Relaxed structures: MgMo on amorphous Al2O3

The learned potential PET-MAD made the oxide and the electrode by melting and quenching. DFT then relaxed the atoms toward forces of 0.1 eV/Å.

A periodic stack of oxide and electrode (Al58Mg31Mo31O87), relaxed in r2SCAN:
207
Lattice="10.5 0 0 0 10.5 0 0 0 27.7652" pbc="T T T"
O 0.799 6.738 0.138
Al 1.62 3.09 0.232
O 9.049 5.867 0.248
O 8.845 8.427 0.215
O 4.425 10.272 0.243
O 6.444 6.839 0.29
O 3.409 2.642 0.426
Al 8.575 10.269 0.366
Al 4.708 1.418 0.518
O 1.122 1.451 1.028
O 0.141 3.953 0.967
Al 5.127 5.879 0.957
Al 7.491 7.89 1.22
O 1.963 9.143 1.159
O 3.515 6.442 1.328
Al 10.45 5.682 1.466
O 7.206 9.572 1.581
O 9.251 0.759 1.694
Al 9.342 2.585 1.676
O 5.76 1.411 1.96
O 7.867 3.423 2.326
O 5.794 5.003 2.286
Al 0.399 0.804 2.572
O 1.118 6.211 2.72
O 7.315 7.055 2.767
Al 1.908 9.315 2.845
Al 6.47 10.477 2.842
Al 7.634 5.181 2.873
Al 2.803 6.501 2.929
O 9.365 5.548 2.998
Al 6.512 2.555 3.108
O 10.371 2.374 3.249
O 0.159 9.597 3.27
O 2.159 0.518 3.357
O 3.327 5.08 3.825
O 2.725 8.057 3.767
Al 5.141 4.891 3.948
O 7.174 1.143 4.017
O 5.094 3.098 4.048
O 5.825 9.298 4.035
Al 0.069 6.09 4.181
Al 6.591 7.658 4.259
O 6.999 4.697 4.481
O 5.21 6.572 4.656
Al 0.025 2.914 4.918
O 0.729 4.623 5.019
Al 10.358 9.321 5.011
Al 2.313 0.729 5.106
O 0.349 7.56 5.136
Al 2.495 4.796 5.391
O 4.09 0.85 5.504
O 8.893 2.753 5.619
O 7.644 7.493 5.576
Al 2.241 8.086 5.58
O 9.336 0.03 5.742
Al 7.837 1.086 5.736
O 1.296 2.005 5.728
Al 4.772 2.51 5.7
O 1.536 9.722 5.681
Al 5.167 9.904 5.661
Al 7.56 3.888 5.94
O 2.79 6.419 6.084
O 4.026 8.636 6.116
O 3.485 3.612 6.21
O 6.443 2.541 6.299
Al 4.501 6.945 6.257
O 6.683 10.281 6.5
Al 7.369 6.73 7.111
O 7.989 5.044 7.168
O 5.604 6.597 7.523
Mg 10.289 0.733 7.666
Mg 2.167 2.869 7.706
Al 7.579 9.833 8.097
O 8.023 7.946 8.24
Mg 8.992 3.842 8.48
Mg 9.978 8.243 8.812
Mg 1.17 5.38 9.343
Mg 5.763 2.226 9.403
Mg 4.62 6.668 9.373
Mg 2.831 0.587 9.548
Mo 8.632 0.939 9.959
Mo 0.401 2.492 9.953
Mg 7.719 7.306 10.207
Mo 1.87 8.114 10.198
Mg 6.006 9.952 10.435
Mo 3.168 3.434 10.545
Mo 0.18 10.187 10.853
Mo 9.084 4.027 11.33
Mg 5.957 4.589 11.435
Mo 10.476 6.889 11.563
Mo 2.977 6.414 11.68
Mo 3.52 9.271 11.735
Mo 7.104 1.689 11.882
Mo 1.312 4.081 11.881
Mo 4.41 1.726 12.016
Mo 5.542 7.587 12.048
Mo 1.813 1.266 12.123
Mo 8.549 9.401 12.174
Mo 9.731 1.937 12.644
Mo 8.091 6.263 12.753
Mo 1.279 8.752 12.912
Mo 5.526 10.201 13.22
Mg 3.806 4.247 13.381
Mo 9.963 4.768 13.706
Mo 1.554 6.157 13.84
Mg 7.451 3.572 13.977
Mo 5.742 6.149 14.099
Mo 9.523 8.133 14.062
Mo 7.859 0.444 14.238
Mo 2.812 0.098 14.276
Mo 0.134 0.274 14.373
Mo 3.949 8.121 14.409
Mo 6.932 8.267 14.416
Mg 1.542 2.869 14.506
Mg 5.015 2.081 14.843
Mo 3.339 6.079 15.648
Mg 8.267 5.946 15.753
Mg 1.239 8.266 15.834
Mo 9.608 2.549 15.871
Mg 5.695 10.18 16.153
Mo 7.453 1.995 16.377
Mg 0.589 5.155 16.424
Mg 5.748 4.386 16.527
Mg 8.654 9.45 16.506
Mg 1.338 0.816 16.894
Mg 5.652 7.325 16.881
Mg 3.082 3.394 17.01
Mg 3.376 9.121 17.412
Mg 2.786 6.281 18.306
Mg 8.335 3.955 18.382
Mg 9.103 1.046 18.474
Mg 5.574 1.835 18.476
Mg 0.178 8.904 18.744
Mg 0.724 3.09 18.831
O 2.459 6.095 20.223
O 10.106 7.711 20.264
O 5.753 1.676 20.408
O 8.143 4.434 20.385
O 5.218 4.448 20.649
O 7.077 7.01 20.879
Al 6.799 5.299 21.031
Al 0.986 6.809 20.952
Al 9.708 3.966 21.177
Al 3.799 5.423 21.165
Al 8.619 7.98 21.2
O 7.508 9.394 21.195
Al 6.644 0.419 21.287
Al 5.835 2.941 21.694
Al 5.953 8.241 21.743
O 0.317 5.365 21.792
O 4.409 7.003 21.92
O 5.226 9.934 22.014
O 1.585 7.842 22.277
O 7.213 1.731 22.367
O 3.025 4.508 22.513
O 6.425 4.731 22.731
O 9.335 3.488 22.813
O 9.215 7.689 22.89
O 4.731 2.257 22.97
Al 4.441 0.381 23.243
Al 1.338 4.91 23.166
Al 3.061 7.273 23.226
O 6.562 7.729 23.314
Al 8.318 2.37 23.587
Al 3.093 2.899 23.578
O 2.799 0.932 23.689
Al 5.959 6.107 23.755
Al 0.312 7.705 23.768
O 1.405 3.323 23.908
O 1.581 6.386 24.145
O 3.379 8.842 24.191
Al 8.079 7.726 24.348
O 0.516 9.484 24.293
O 4.351 6.469 24.436
O 9.613 1.485 24.545
Al 2.142 10.078 24.61
O 5.385 0.474 24.752
O 8.047 9.52 24.796
Al 5.431 2.239 24.967
O 7.163 2.54 24.952
Al 0.187 2.875 25.079
O 3.971 3.247 25.121
O 7.153 6.26 25.119
Al 9.606 10.292 25.092
O 9.679 7.462 25.344
Al 4.348 7.905 25.444
O 9.942 4.285 25.681
Al 6.572 10.021 25.709
O 5.787 8.553 26.018
O 1.139 2.244 26.437
O 2.184 10.241 26.372
Al 6.639 5.706 26.669
Al 7.339 2.39 26.794
Al 3.955 3.72 26.838
O 3.225 7.727 26.791
O 9.954 10.391 26.83
O 5.492 2.339 26.895
O 7.354 0.513 26.967
O 7.382 4.21 26.981
O 4.953 5.162 27.11
Al 9.811 7.243 27.075
Al 0.944 0.68 27.235
Al 9.162 4.251 27.191
O 2.396 4.618 27.204
Al 2.455 6.333 27.569
Al 3.074 9.322 27.643
O 8.888 2.534 27.68

A periodic stack of oxide and electrode (Al58Mg31Mo31O87), relaxed in r2SCAN:
207
Lattice="10.5 0 0 0 10.5 0 0 0 27.5058" pbc="T T T"
O 2.27 1.4 0.19
O 7.056 2.194 0.195
O 6.74 7.241 0.506
O 2.096 9.411 0.618
Al 8.181 0.891 0.674
Al 2.04 7.603 0.748
Al 0.209 9.598 0.857
O 3.986 7.62 1.001
O 5.031 3.322 1.083
Al 6.857 3.855 1.135
O 0.182 2.818 1.173
Al 1.297 4.292 1.288
Al 2.344 0.414 1.609
O 2.082 6.031 1.603
O 0.35 7.919 1.614
O 10.277 4.991 2.072
O 8.552 0.318 2.228
O 0.747 0.168 2.278
O 6.506 5.241 2.322
Al 7.094 6.883 2.262
Al 4.043 2.99 2.515
O 7.858 3.281 2.472
Al 9.603 3.384 2.455
O 3.602 1.204 2.705
O 2.508 3.856 2.673
Al 10.348 6.632 2.705
Al 4.341 7.769 2.709
O 6.041 8.084 3.076
Al 2.48 5.543 3.231
O 8.634 6.939 3.153
Al 9.87 0.54 3.339
O 3.511 9.064 3.602
O 9.92 2.294 3.823
O 3.947 6.342 3.759
Al 6.932 4.163 3.904
O 4.982 3.485 3.959
O 1.065 6.212 4.046
Al 4.095 0.213 4.076
O 9.865 9.956 4.633
O 5.795 0.08 4.696
O 8.809 4.681 4.662
Al 6.245 8.84 4.721
O 6.605 5.753 4.893
Al 8.311 6.439 4.942
O 7.293 2.706 5.084
Al 9.062 3.014 5.216
Al 4.973 6.234 5.296
O 7.677 8.223 5.407
Al 3.204 8.673 5.437
Al 4.138 3.471 5.551
O 4.886 8.002 5.597
O 3.172 10.459 5.616
O 2.504 2.792 5.66
Al 0.859 6.358 5.824
O 9.773 7.117 5.805
Al 9.306 8.884 5.806
Al 6.403 1.411 5.882
O 2.057 7.641 6.193
O 4.802 2.026 6.404
O 4.325 5.009 6.351
O 9.983 2.353 6.567
Al 3.114 1.37 6.681
O 0.988 4.893 6.755
Al 1.11 3.135 6.916
O 7.39 0.957 7.221
O 9.54 9.682 7.326
Al 9.185 0.922 7.639
O 2.002 1.876 7.903
Mg 2.228 7.837 8.214
Mg 4.255 5.255 8.448
Mg 6.409 7.669 8.723
Mg 9.534 8.569 8.957
Mg 6.943 1.36 9.231
Mo 1.123 5.392 9.201
Mg 8.773 5.421 9.289
Mg 2.108 2.414 9.796
Mo 9.588 1.904 10.154
Mo 4.093 7.479 10.176
Mg 1.536 9.528 10.457
Mo 2.856 5.27 11.043
Mo 0.324 7.008 10.986
Mo 0.142 4.076 11.054
Mo 7.889 7.473 11.093
Mo 5.742 5.839 11.152
Mo 7.563 3.894 11.26
Mg 5.96 9.592 11.283
Mg 4.931 2.914 11.414
Mo 9.091 9.692 11.605
Mo 0.56 1.179 11.97
Mo 8.058 1.621 11.99
Mg 3.408 0.386 12.133
Mo 3.305 7.781 12.43
Mo 8.76 5.699 12.528
Mo 2.255 3.19 12.589
Mo 1.184 5.828 13.116
Mo 4.145 4.999 13.315
Mo 1.225 8.906 13.319
Mg 6.018 7.288 13.619
Mo 9.313 8.062 13.645
Mg 9.961 3.344 13.848
Mg 6.775 3.767 13.889
Mo 9.551 0.411 14.01
Mg 6.746 10.258 14.18
Mo 1.764 1.107 14.33
Mo 3.781 9.52 14.695
Mg 4.437 2.043 14.778
Mo 3.001 6.91 14.887
Mg 2.069 4.069 15.265
Mo 0.277 6.737 15.332
Mg 8.108 5.919 15.392
Mo 9.128 9.444 15.899
Mo 0.261 1.376 16.06
Mg 4.926 5.207 16.202
Mo 1.296 8.965 16.225
Mg 7.766 1.552 16.492
Mg 6.686 8.018 16.524
Mo 5.069 10.225 16.613
Mg 9.972 4.182 16.733
Mo 2.689 0.48 16.963
Mo 3.821 7.896 17.077
Mo 1.836 6.189 17.296
Mg 9.627 7.459 17.896
Mg 1.905 3.138 17.973
Mg 4.939 2.235 18.066
Mg 7.266 5.067 18.242
Mg 10.332 0.117 18.372
Mg 2.036 8.411 19.056
Mg 3.852 5.509 19.175
Mg 5.809 8.703 19.239
Al 2.855 0.771 19.597
Mg 10.195 5.045 19.572
O 4.508 1.644 20.286
O 7.569 8.409 20.253
O 2.091 9.838 20.44
O 7.477 0.836 20.46
O 9.924 0.544 20.592
O 2.106 2.058 20.762
O 9.951 3.38 20.781
O 4.511 4.395 20.78
Al 8.82 1.983 20.919
O 5.141 9.606 20.942
Al 8.484 9.75 20.901
Al 5.804 0.726 21.081
Al 7.572 6.79 21.072
Al 3.636 2.922 21.239
O 5.592 6.918 21.429
Al 0.669 10.01 21.378
Al 0.979 3.112 21.601
O 10.031 8.691 21.573
O 7.205 4.908 21.917
Al 5.494 5.234 21.921
O 2.176 4.33 21.982
Al 4.789 8.361 22.084
O 6.035 1.268 22.72
O 8.392 2.323 22.651
O 8.209 9.951 22.661
O 8.021 7.232 22.82
O 3.914 2.74 23.043
Al 8.164 4.045 23.093
O 3.259 8.424 23.081
O 1.041 10.299 23.101
Al 9.258 8.489 23.204
O 0.648 2.555 23.275
Al 3.194 4.322 23.396
Al 7.678 0.876 23.588
O 4.756 5.194 23.578
O 5.63 8.632 23.63
O 9.588 4.686 23.94
Al 1.74 8.854 23.883
Al 0.375 1.057 24.147
Al 5.048 1.764 24.13
Al 7.01 7.735 24.195
O 0.281 7.901 24.18
Al 0.515 3.849 24.48
Al 4.175 9.153 24.592
O 3.995 0.452 24.675
O 9.26 0.63 24.685
O 7.281 4.104 24.661
O 2.079 4.704 24.704
O 8.332 8.64 24.924
O 6.548 0.876 25.026
Al 5.644 4.846 25.157
O 6.579 6.513 25.432
O 2.525 9.229 25.416
O 1.373 1.299 25.534
O 5.01 3.125 25.557
Al 8.763 4.387 25.713
Al 0.092 7.37 25.893
O 10.159 3.284 25.96
Al 8.994 9.958 26.035
O 5.149 8.755 26.115
Al 2.855 0.446 26.188
O 9.327 6.155 26.175
Al 2.609 5.319 26.326
O 4.356 5.781 26.342
Al 6.01 10.312 26.34
O 1.648 6.824 26.62
Al 7.72 6.431 26.815
O 10.166 8.821 26.782
O 4.679 0.703 27.116
Al 0.646 2.104 27.085
Al 5.329 2.328 27.136
Al 5.079 7.284 27.12
O 7.551 10.077 27.132
O 1.97 4.019 27.234
O 7.597 4.7 27.211
O 9.849 0.669 27.379

A periodic stack of oxide and electrode (Al58Mg31Mo31O87), relaxed in r2SCAN:
207
Lattice="10.5 0 0 0 10.5 0 0 0 28.2022" pbc="T T T"
O 8.161 8.229 0.058
O 0.423 0.573 0.294
O 5.916 10.36 0.28
O 5.548 7.248 0.398
O 8.083 1.732 0.473
Al 6.279 5.693 0.628
Al 6.474 8.694 0.666
Al 9.251 7.018 0.782
Al 9.601 1.291 1.203
Al 3.228 5.87 1.238
Al 1.909 1.214 1.282
O 4.768 4.831 1.321
Al 1.761 8.565 1.462
O 7.811 6.186 1.604
Al 6.906 0.716 1.719
O 0.265 7.516 1.717
O 2.866 2.568 1.964
O 5.762 1.986 2.094
Al 4.563 3.19 2.239
O 3.028 7.477 2.191
O 1.967 5.064 2.293
O 6.772 9.373 2.295
O 2.042 10.159 2.256
O 0.367 1.89 2.424
O 8.645 0.641 2.569
Al 0.846 6.267 2.968
O 9.804 5.519 3.326
Al 8.054 5.832 3.272
Al 2.149 3.393 3.399
Al 9.83 1.118 3.757
O 3.923 3.874 3.791
O 7.706 4.224 3.927
Al 2.002 0.049 3.991
Al 3.388 7.658 4.023
Al 6.745 8.829 3.959
O 7.813 7.301 4.23
O 5.242 7.884 4.229
O 1.474 7.234 4.307
O 2.401 1.698 4.433
Al 9.648 4.187 4.524
O 0.995 4.112 4.644
O 0.306 10.346 4.599
O 3.051 9.346 4.718
O 9.55 2.411 4.871
O 7.132 10.172 4.983
Al 4.136 4.631 5.342
O 3.67 6.332 5.267
O 5.138 1.78 5.616
Al 7.211 4.075 5.66
Al 5.287 7.017 5.837
Al 3.468 1.882 5.875
O 5.77 5.096 5.855
O 8.719 5.172 5.93
Al 8.348 6.959 5.928
Al 0.989 7.184 6.025
Al 6.53 0.878 6.106
O 9.81 7.933 6.091
Al 10.415 9.622 6.224
O 7.56 2.468 6.435
O 3.078 3.591 6.355
Al 1.374 4.166 6.428
Al 3.18 9.444 6.507
Al 9.338 2.115 6.66
O 6.85 7.479 6.708
O 1.517 8.758 6.846
O 1.201 5.787 6.932
O 4.505 8.359 6.885
O 2.942 0.615 7.012
O 9.598 0.404 7.056
O 0.183 3.131 7.209
O 6.347 10.426 7.62
Al 6.04 8.675 7.875
Mg 2.2 1.167 8.863
Mg 9.351 0.392 9.134
Mg 1.637 8.515 9.112
Mg 10.383 3.573 9.166
Mg 5.887 0.543 9.452
Mg 7.467 3.016 9.764
Mg 7.234 5.88 10.012
Mg 4.405 3.41 10.384
Mg 4.799 8.058 10.396
Mg 9.767 7.823 10.646
Mg 1.76 5.58 10.936
Mo 0.744 10.432 11.102
Mo 1.421 2.555 11.334
Mg 3.461 0.517 11.553
Mo 9.518 4.606 11.673
Mg 7.626 9.816 11.714
Mo 9.016 1.982 11.821
Mo 2.098 8.507 11.915
Mo 6.006 1.553 12.192
Mo 6.605 4.013 12.334
Mg 4.416 5.933 12.715
Mg 7.554 6.867 12.704
Mo 3.385 3.04 12.988
Mo 10.474 6.613 13.057
Mo 4.533 8.882 13.052
Mo 10.04 9.791 13.314
Mo 0.423 1.863 13.475
Mo 1.145 4.461 13.652
Mo 7.865 1.583 13.963
Mo 8.618 4.206 13.957
Mo 1.975 10.056 14.118
Mo 4.811 0.73 14.22
Mo 2.071 7.258 14.259
Mo 5.435 3.371 14.557
Mg 7.041 9.077 14.695
Mo 6.426 5.867 15.062
Mo 4.38 7.585 15.117
Mo 2.578 2.124 15.168
Mo 9.401 7.408 15.229
Mo 3.432 4.96 15.296
Mo 9.686 0.287 15.616
Mo 0.395 5.415 15.824
Mo 10.261 2.886 15.86
Mo 0.915 8.82 16.066
Mg 7.513 3.335 16.343
Mg 6.59 0.608 16.596
Mg 3.719 9.969 16.577
Mo 4.552 2.572 16.863
Mo 8.146 6.038 16.865
Mo 5.141 5.031 17.11
Mg 2.828 6.915 17.382
Mg 1.396 0.959 17.494
Mg 5.856 7.784 17.523
Mg 2.165 3.93 17.67
Mg 8.579 8.914 17.706
Mg 0.05 6.937 18.21
Mg 8.937 1.286 18.278
Mg 9.631 4.107 18.369
Mg 6.599 3.296 18.983
Mg 4.52 1 19.112
Mg 7.634 6.326 19.538
Mg 4.377 5.431 20.071
Al 8.255 9.667 20.643
O 10.059 8.722 20.948
Al 8.061 1.876 21.02
O 6.323 5.9 21.191
O 8.973 5.92 21.156
O 6.901 0.37 21.288
O 9.298 0.553 21.266
O 3.002 6.478 21.3
O 4.344 1.147 21.391
O 6.634 3.227 21.35
O 2.197 9.72 21.351
O 3.688 3.957 21.505
O 1.126 1.573 21.617
O 4.855 8.654 21.588
Al 0.317 10.191 21.63
Al 3.063 8.196 21.721
Al 7.822 4.659 21.799
Al 2.663 0.836 21.936
Al 4.982 2.854 21.876
O 9.028 3.202 21.906
Al 9.328 7.472 21.886
O 7.702 8.304 21.911
Al 6.154 7.446 22.001
Al 5.471 10.299 22.046
Al 2.594 5.071 22.34
Al 0.168 2.834 22.437
O 0.858 4.542 22.707
O 10.302 7.178 23.393
O 2.695 7.911 23.448
O 0.439 9.851 23.399
O 8.13 5.281 23.514
O 5.027 2.643 23.63
O 2.729 0.968 23.693
Al 10.009 5.455 23.679
O 5.707 7.109 23.71
O 5.197 10.299 23.771
O 3.438 5.247 23.962
O 0.155 2.229 24.105
Al 3.961 6.932 24.286
Al 1.056 8.296 24.305
Al 1.152 0.59 24.479
Al 4.265 1.254 24.57
Al 6.901 6.038 24.627
Al 4.5 3.963 24.745
O 10.226 4.9 25.346
O 5.763 4.955 25.299
Al 5.28 9.335 25.334
O 1.703 9.55 25.502
O 3.542 2.727 25.575
Al 10.446 3.02 25.718
O 1.434 6.979 25.667
O 4.112 7.94 25.752
O 8.07 6.596 25.861
O 6.839 9.01 25.869
O 4.482 0.241 26.047
O 0.976 1.347 26.161
O 9.801 9.201 26.373
O 8.842 3.237 26.49
Al 8.297 8.367 26.454
Al 8.736 5.102 26.676
Al 2.594 7.84 26.727
Al 2.357 2.366 26.781
Al 1.027 5.592 26.786
O 1.286 3.771 26.857
Al 0.71 10.041 26.979
O 5.812 2.362 27.171
Al 7.391 2.878 27.516
Al 4.883 0.987 27.597
O 7.303 4.673 27.789
O 9.964 5.91 27.754
O 2.502 6.258 27.824
O 3.082 1.337 28.026
O 1.889 8.92 27.956

A periodic stack of oxide and electrode (Al58Mg31Mo31O87), relaxed in r2SCAN:
207
Lattice="10.5 0 0 0 10.5 0 0 0 27.6406" pbc="T T T"
O 8.106 2.96 0.059
Al 5.064 4.968 0.388
Al 7.877 6.769 0.401
O 8.412 0.316 0.573
O 5.449 3.175 0.568
O 6.106 6.337 0.554
O 3.343 5.145 0.85
O 4.736 0.505 0.923
O 3.935 8.242 0.935
Al 2.32 7.27 1.109
Al 3.06 9.895 1.243
O 0.833 6.016 1.26
O 7.279 8.447 1.274
Al 0.948 1.829 1.396
Al 7.025 3.018 1.472
Al 5.55 7.868 1.678
O 1.843 3.26 1.767
O 1.672 8.813 1.899
O 2.316 0.848 2.006
O 8.589 6.512 2.089
Al 8.695 0.599 2.347
O 7.057 1.458 2.39
Al 2.286 4.87 2.424
Al 5.511 0.604 2.513
O 10.088 1.728 2.501
O 6.887 4.333 2.539
O 9.477 9.509 2.53
Al 10.213 5.984 2.656
O 2.796 6.584 2.786
Al 8.399 8.166 2.763
O 5.462 9.393 2.817
Al 2.911 2.308 3.032
O 5.711 6.969 3.266
Al 0.586 8.941 3.333
O 3.539 3.985 3.413
O 4.438 1.506 3.57
O 0.738 4.931 3.664
Al 6.673 5.554 3.73
O 10.083 7.435 3.713
Al 0.067 1.431 4.234
O 1.66 2.191 4.303
O 8.757 0.858 4.418
Al 3.173 7.068 4.395
O 7.669 8.23 4.425
Al 5.887 8.705 4.409
O 0.503 10.231 4.512
O 1.844 8.201 4.832
O 8.091 5.574 4.908
Al 4.081 4.321 5.061
O 5.757 4.836 5.159
O 4.309 8.25 5.17
O 5.929 10.435 5.171
Al 9.071 7.098 5.262
Al 4.767 1.423 5.359
Al 1.121 4.958 5.441
O 2.865 5.609 5.399
Al 7.376 0.884 5.541
O 6.464 2.373 5.658
O 3.223 0.51 5.938
O 3.762 2.853 5.942
Al 7.271 4.034 5.865
Al 2.996 9.293 5.856
Al 9.739 10.293 5.91
Al 2.084 2.07 6.044
O 0.12 6.252 6.081
O 9.78 8.541 6.194
O 0.161 1.376 6.25
Al 0.866 7.809 6.44
O 1.103 3.583 6.552
O 8.263 0.163 6.827
O 8.609 3.66 6.936
O 2.141 8.68 7.257
Al 10.112 2.724 7.467
Mg 8.181 0.098 8.739
Mg 8.382 4.292 9.03
Mg 2.251 9.276 9.128
Mg 0.836 4.172 9.947
Mg 0.378 7.011 10.049
Mg 8.08 7.508 9.968
Mg 6.121 2.238 10.116
Mo 9.705 1.937 10.259
Mg 5.343 8.532 10.372
Mo 1.358 1.193 10.592
Mo 10.269 9.724 10.596
Mg 3.207 6.41 10.664
Mg 6.158 5.26 10.958
Mg 3.997 0.452 11.328
Mg 3.304 3.435 11.403
Mo 8.993 5.351 11.774
Mg 7.604 10.409 11.784
Mo 1.639 9.076 11.979
Mo 8.08 3.108 12.103
Mo 9.521 8.105 12.425
Mg 0.494 2.874 12.612
Mo 6.916 7.539 12.621
Mg 1.23 5.887 12.942
Mg 3.992 8.199 12.993
Mo 4.461 5.499 13.297
Mg 10.143 0.198 13.427
Mg 5.026 2.559 13.575
Mo 2.59 0.412 13.768
Mo 6.912 4.713 13.817
Mo 5.492 10.25 13.956
Mo 9.022 6.51 14.221
Mo 7.626 1.591 14.305
Mo 9.13 3.744 14.509
Mo 1.2 8.232 14.557
Mo 7.842 9.23 14.576
Mg 2.488 3.739 14.703
Mo 5.993 7.42 14.988
Mo 3.197 6.577 15.263
Mo 0.36 2.038 15.394
Mo 3.774 9.104 15.747
Mo 4.944 4.814 15.791
Mo 3.515 1.394 15.855
Mo 6.704 3.042 16.038
Mg 0.472 5.529 16.066
Mo 9.762 8.468 16.106
Mo 7.692 5.893 16.222
Mo 1.378 10.47 16.215
Mo 5.913 0.081 16.356
Mo 8.93 0.791 16.389
Mo 7.502 8.784 17.245
Mo 5.059 7.606 17.309
Mg 9.134 3.537 17.413
Mg 1.833 7.915 17.511
Mg 1.624 2.473 17.861
Mg 3.131 5.183 18
Mg 4.735 2.526 18.138
Mg 6.259 5.121 18.379
Mg 9.119 6.617 18.485
Mg 3.667 10.274 18.543
Mg 10.063 9.998 18.643
Mg 7.37 1.022 18.879
Mg 6.197 8.053 19.891
O 9.577 5.779 20.227
O 0.161 0.164 20.52
O 3.075 0.131 20.565
O 8.053 1.389 20.882
Al 10.496 7.005 21.134
O 1.506 8.019 21.074
Al 1.585 9.811 21.066
Al 3.891 1.58 21.26
Al 9.724 1.315 21.427
Al 9.315 4.451 21.353
O 10.464 3.033 21.46
O 5.34 2.705 21.55
O 2.958 3.062 21.842
O 6.409 7.613 21.791
Al 7.002 2.334 21.909
O 1.163 5.698 21.878
O 9.396 8.102 21.877
O 7.823 3.851 22.045
Al 1.454 3.878 22.092
Al 2.46 6.981 22.296
Al 4.472 4.059 22.441
O 3.739 5.712 22.363
O 3.839 8.154 22.507
Al 7.892 8.02 22.673
Al 5.148 6.858 22.844
O 1.755 10.121 22.844
O 9.444 5.33 22.899
O 4.27 0.721 22.989
O 5.942 5.154 23.038
O 9.602 0.703 23.201
Al 3.46 9.682 23.239
Al 7.732 5.138 23.483
O 6.865 1.571 23.56
O 1.219 4.137 23.825
Al 0.38 5.758 23.848
O 7.367 9.255 23.877
Al 0.635 0.284 24.021
O 7.818 6.853 23.988
O 1.542 7.169 23.973
Al 8.04 0.352 24.124
O 4.653 3.398 24.145
Al 5.164 1.72 24.165
O 5.379 6.867 24.725
O 1.313 1.684 24.918
Al 5.447 4.955 24.889
O 3.432 9.112 24.931
O 7.224 4.538 25.2
Al 6.885 7.88 25.172
Al 0.637 3.341 25.26
O 10.13 5.537 25.402
Al 1.838 8.251 25.411
O 0.864 9.765 25.444
O 9.504 2.862 25.693
O 8.321 0.321 25.843
O 4.973 1.026 25.808
Al 4.431 9.803 26.221
Al 8.566 4.237 26.341
Al 1.679 0.783 26.423
O 4.444 4.723 26.359
O 6.031 9.137 26.386
O 8.1 7.874 26.59
O 1.27 4.286 26.67
O 1.623 7.248 26.898
Al 9.032 1.534 26.975
O 2.966 2.299 27.032
Al 0.331 5.843 27.038
Al 2.9 4.062 27.109
O 2.865 10.155 27.12
Al 7.66 9.54 27.2
Al 4.606 1.817 27.387
O 0.342 1.329 27.477
O 9.028 5.484 27.522
